Relaxed surfaces of Ta3C2 (R-3m)

Miller indices refer to the conventional cell with roughly a = 3.1 Å, c = 22.2 Å. A slab's termination, or an adsorbate's site, needn't be the most stable one. Unless it was free, the lattice is the bulk crystal's, which may come from another functional.

A (0001) slab (2 C and 3 Ta atoms), relaxed in RPBE:
5
Lattice="3.1601 0 0 -1.58 2.7367 0 0 0 19.9797" pbc="T T F"
Ta 0 0 7.527
C 1.58 0.912 8.642
Ta 0 1.824 9.99
C 0 0 11.337
Ta 1.58 0.912 12.453

A (0001) slab with CO added as an adsorbate (7 C, 1 O and 9 Ta atoms), relaxed in RPBE with the first 9 atoms held:
17
Lattice="0 5.4734 0 -4.7401 2.7367 0 0 0 19.9797" pbc="T T F"
Ta 0 0 6.277
Ta -1.58 2.737 6.277
Ta -3.16 5.473 6.277
C -1.58 0.912 7.392
C -3.16 3.649 7.392
C 0 3.649 7.392
Ta -3.16 1.824 8.74
Ta 0 1.824 8.74
Ta -1.58 4.561 8.74
C -0.007 0.004 10.12
C -1.604 2.746 10.081
C -3.181 5.49 10.081
Ta -1.718 0.991 11.332
Ta -3.205 3.619 11.292
Ta -4.737 6.44 11.292
C -3.021 1.744 12.645
O -4.087 2.359 13.104

A (0001) slab with CO added as an adsorbate (7 C, 1 O and 9 Ta atoms), relaxed in RPBE with the first 9 atoms held:
17
Lattice="0 5.4734 0 -4.7401 2.7367 0 0 0 19.9797" pbc="T T F"
Ta 0 0 6.277
Ta -1.58 2.737 6.277
Ta -3.16 5.473 6.277
C -1.58 0.912 7.392
C -3.16 3.649 7.392
C 0 3.649 7.392
Ta -3.16 1.824 8.74
Ta 0 1.824 8.74
Ta -1.58 4.561 8.74
C -1.57 2.731 10.077
C -3.16 5.484 10.075
C -0.01 5.467 10.077
Ta -4.739 6.385 11.216
Ta -1.581 6.385 11.216
Ta -3.16 3.651 11.27
C -3.16 3.681 13.376
O -3.16 3.701 14.54
